Relaxed point defects in GeSi3O8 (P-4)

Each is one defect in a periodic cell, named by the atoms that it adds and removes. Nearby atoms may have rearranged, and its site needn't be the most stable one. Unless it was free, the lattice is the bulk crystal's, which may come from another functional.

N in place of one O atom (Ge6NO47Si18, charge +1, atomic moments summing to 1.4 μB), loosely relaxed in r2SCAN:
72
Lattice="-8.7821 -8.7821 0 8.7821 -8.7821 0 0 -8.7821 8.8214" pbc="T T T"
Ge -0.009 -17.464 0.049
Ge 4.368 -13.179 0.008
Ge 0 -8.805 0.007
Ge -4.284 -13.198 0.059
O -7.355 -8.311 0.942
O 3.784 -14.49 1.005
O 4.973 -11.859 0.984
O -3.767 -11.838 1.01
O -1.365 -9.277 0.98
O 7.44 -9.242 1.009
O 1.372 -8.326 0.97
O 3.828 -5.716 1.006
O -3.187 -7.49 1.731
O -5.587 -10.087 1.776
O 3.183 -10.091 1.785
O 5.599 -7.496 1.78
Si -2.25 -17.506 2.247
Si 4.336 -15.393 2.228
Si 4.461 -10.967 2.233
Si -6.513 -8.842 2.221
Si 2.253 -8.848 2.218
Si -2.253 -8.716 2.205
Si -4.313 -10.954 2.26
Si 4.333 -6.618 2.259
O 3.158 -16.378 2.727
O -3.137 -9.958 2.739
O 5.648 -9.987 2.714
O 3.138 -7.595 2.719
O 1.307 -18.148 3.407
O 1.318 -9.378 3.434
O -1.323 -8.141 3.406
O -1.33 -16.96 3.457
O -4.029 -14.453 3.49
O 4.781 -14.46 3.471
O -4.738 -11.906 3.486
O 4.052 -11.911 3.479
Ge -0.001 -17.577 4.405
Si -4.4 -13.181 4.407
Si 4.421 -13.188 4.379
Ge -0.013 -8.753 4.366
O -5.667 -13.536 5.331
O 3.085 -13.541 5.259
O -3.124 -12.832 5.338
O -0.617 -10.156 5.265
O -0.59 -18.897 5.373
O 0.582 -16.26 5.4
O 5.622 -12.845 5.386
O 0.566 -7.54 5.467
O 1.19 -20.717 6.101
O -1.168 -14.393 6.135
O 7.605 -14.413 6.075
N 1.173 -11.94 6.31
Si 0.053 -24.087 6.616
Si 2.18 -21.898 6.574
Si -0.054 -19.817 6.589
Si 0.034 -15.354 6.61
Si -2.223 -13.264 6.589
Si 2.317 -13.263 6.622
Si 6.622 -13.241 6.588
Si -0.242 -10.907 6.617
O 1.311 -23.178 7.039
O -1.3 -20.739 7.04
O 1.301 -14.414 7.052
O -1.357 -11.953 7.056
O 3.069 -21.375 7.822
O 0.475 -18.928 7.829
O -3.089 -13.776 7.843
O 3.184 -12.67 7.814
O 0.369 -10.026 7.787
O -0.504 -24.889 7.909
O -0.474 -16.2 7.874
O 5.788 -13.788 7.869

N in place of one O atom (Ge6NO47Si18, atomic moments summing to 0.7 μB), loosely relaxed in r2SCAN:
72
Lattice="-8.7821 -8.7821 0 8.7821 -8.7821 0 0 -8.7821 8.8214" pbc="T T T"
Ge -8.756 -8.776 0.004
O 4.97 -11.814 0.949
O 1.401 -17.107 0.981
O -3.797 -11.854 0.968
O -1.371 -9.232 0.956
O 7.435 -9.238 0.97
O 1.372 -8.311 0.97
O 3.809 -5.707 0.988
N 3.653 -14.351 1.141
O 5.605 -7.485 1.744
O -5.608 -10.118 1.775
O 3.173 -10.084 1.783
O -3.206 -7.492 1.77
Si -2.244 -17.5 2.207
Si -4.317 -10.977 2.225
Si 4.459 -10.957 2.222
Si -6.535 -8.884 2.241
Si 2.249 -8.838 2.221
Si -2.251 -8.724 2.21
Si 4.339 -6.607 2.226
Si 4.314 -15.421 2.31
O -3.135 -9.983 2.694
O 5.644 -9.969 2.695
O 3.15 -7.589 2.705
O 3.162 -16.449 2.781
O 1.286 -18.198 3.427
O -1.328 -16.967 3.429
O 1.313 -9.363 3.43
O -1.326 -8.19 3.424
O -4.006 -14.458 3.467
O 4.763 -14.467 3.529
O -4.719 -11.918 3.464
O 4.068 -11.91 3.463
Ge -0.015 -17.569 4.407
Si -4.387 -13.193 4.391
Si 4.402 -13.162 4.417
Ge -0.006 -8.775 4.408
O -5.7 -13.544 5.258
O 3.121 -13.503 5.331
O 5.672 -12.807 5.344
O -0.617 -18.868 5.405
O 0.59 -16.245 5.37
O -3.144 -12.839 5.352
O -0.598 -10.091 5.389
O 0.59 -7.46 5.389
O 1.184 -20.695 6.075
O -1.19 -14.416 6.104
O 7.597 -14.419 6.116
O 1.181 -11.924 6.109
Si -6.594 -13.096 6.524
Si -0.06 -19.809 6.597
Si -8.706 -15.302 6.601
Si 0.061 -15.315 6.584
Si -2.187 -13.241 6.587
Si 6.609 -13.232 6.586
Si 2.175 -13.106 6.575
Si -0.07 -11.027 6.598
O 1.317 -23.145 7.031
O 1.306 -14.389 7.029
O -1.313 -11.957 7.037
O -1.291 -20.747 7.058
O 3.135 -21.337 7.713
O 0.476 -18.935 7.846
O -0.459 -16.198 7.832
O -3.061 -13.768 7.844
O 5.709 -13.761 7.823
O 3.064 -12.595 7.828
O 0.466 -10.147 7.844
O -0.424 -24.958 7.864
Ge 4.378 -21.936 8.801
Ge 0.008 -17.561 8.811
Ge 4.389 -13.176 8.811

N in place of one O atom (Ge12NO95Si36, charge -1), relaxed in r2SCAN:
144
Lattice="8.7821 8.7821 -8.8214 8.7821 -8.7821 -8.8214 -8.7821 8.7821 -8.8214" pbc="T T T"
O 7.469 9.377 -23.03
Ge 8.789 8.772 -22.054
Si 13.174 4.383 -22.042
O 11.9 4.036 -21.114
O 5.666 4.754 -21.143
O 8.172 7.476 -21.062
O 7.581 3.173 -20.342
O 9.969 5.647 -20.347
Si 8.817 2.271 -19.85
Si 6.559 4.344 -19.852
Si 10.952 4.457 -19.878
Si 8.705 6.534 -19.86
O 10.078 3.185 -19.407
O 7.469 5.616 -19.413
O 3.145 5.058 -18.73
O 8.307 1.384 -18.601
O 5.671 3.836 -18.634
O 11.849 4.977 -18.629
O 9.253 7.42 -18.619
O 3.078 13.752 -18.627
Ge 0.038 0.015 -17.623
Ge 8.759 0.016 -17.624
Ge 4.298 4.304 -17.573
Ge 0.011 8.777 -17.639
O 16.202 -0.443 -16.681
O 10.151 0.471 -16.671
O 4.966 5.753 -16.732
O 7.422 8.329 -16.669
O 1.371 9.244 -16.656
O 7.408 -0.463 -16.642
O 1.384 0.451 -16.622
N 3.556 3.058 -16.629
O 12.593 3.076 -16.648
O 3.811 11.847 -16.646
O 3.168 -1.346 -15.86
O 11.96 -1.294 -15.871
O 14.392 1.314 -15.863
O 5.605 10.084 -15.863
O 5.566 1.293 -15.85
O 3.175 7.475 -15.844
Si 4.459 -2.187 -15.389
Si 13.238 -2.172 -15.41
Si 2.273 -0.081 -15.378
Si 11.025 -0.057 -15.421
Si 6.499 0.083 -15.407
Si 15.327 0.07 -15.426
Si 4.253 2.203 -15.426
Si 13.113 2.182 -15.401
Si 4.467 6.568 -15.45
Si 2.253 8.708 -15.406
Si 6.529 8.832 -15.42
Si 4.329 10.955 -15.394
O 5.651 -1.212 -14.918
O 14.425 -1.179 -14.947
O 11.928 1.193 -14.932
O 5.634 7.587 -14.942
O 3.141 9.972 -14.922
O 3.185 1.1 -14.811
O 12.827 -3.11 -14.173
O 1.302 -0.654 -14.202
O 10.099 -0.583 -14.205
O 7.458 0.604 -14.203
O 13.517 3.125 -14.156
O 4.077 5.636 -14.189
O 1.309 8.2 -14.193
O -1.325 9.38 -14.208
O 7.461 9.374 -14.209
O 4.044 -3.132 -14.147
O 4.759 3.045 -14.099
O 4.741 11.892 -14.148
Si 4.403 4.358 -13.262
Si 13.175 -4.382 -13.237
Ge 8.768 0.003 -13.233
Ge -0.007 8.798 -13.22
O 11.875 -4.74 -12.362
O 5.664 -4.051 -12.295
O 0.59 1.315 -12.254
O 11.897 4.048 -12.303
O 3.119 4.069 -12.312
O -3.121 4.744 -12.304
O 5.659 4.746 -12.304
O 8.173 -1.307 -12.247
O 9.376 1.312 -12.243
O -0.605 7.481 -12.241
O 8.201 7.477 -12.244
O 0.573 10.118 -12.24
O 9.964 -3.132 -11.569
O 7.598 -5.642 -11.516
O -1.187 3.153 -11.532
O 7.602 3.152 -11.522
O 9.973 5.643 -11.518
O 1.179 5.655 -11.521
Si 6.612 -4.454 -11.055
Si 10.995 -4.29 -11.075
Si 8.727 -2.247 -11.051
Si -2.18 4.333 -11.059
Si 6.599 4.337 -11.072
Si 2.184 4.469 -11.076
Si 10.963 4.456 -11.053
Si 8.878 -6.51 -11.032
Si 8.846 2.249 -11.036
Si 0.068 2.254 -11.049
Si -0.07 6.549 -11.031
Si 8.723 6.545 -11.029
O 10.099 -5.561 -10.61
O 7.482 -3.174 -10.594
O 1.305 3.191 -10.607
O 10.092 3.177 -10.592
O -1.315 5.615 -10.596
O 7.478 5.613 -10.599
O 8.363 -7.4 -9.783
O 5.715 -4.967 -9.804
O 9.247 -1.369 -9.797
O -0.455 1.385 -9.79
O 8.328 1.374 -9.78
O -3.074 3.809 -9.815
O 5.717 3.817 -9.813
O 3.065 4.983 -9.813
O 0.446 7.426 -9.779
O 9.254 7.417 -9.78
Ge 4.389 -4.388 -8.822
Ge 0.002 0.006 -8.826
Ge -4.387 4.388 -8.81
Ge 4.392 4.4 -8.831
O 1.378 0.469 -7.858
O 4.966 -3.069 -7.825
O 7.417 -0.464 -7.847
O 3.814 3.074 -7.842
O -3.793 5.693 -7.813
O 4.973 5.722 -7.842
O 5.605 1.304 -7.055
O 3.173 -1.301 -7.04
Si 4.45 -2.175 -6.578
Si 2.248 -0.051 -6.601
Si 6.536 0.066 -6.603
Si 4.335 2.191 -6.588
O 5.637 -1.186 -6.114
O 3.152 1.196 -6.118
O 1.317 -0.575 -5.388
O 4.754 3.133 -5.355
O 4.039 -3.112 -5.332
Si 4.388 -4.386 -4.407
Ge -0.001 0.018 -4.403
O 0.603 1.332 -3.431
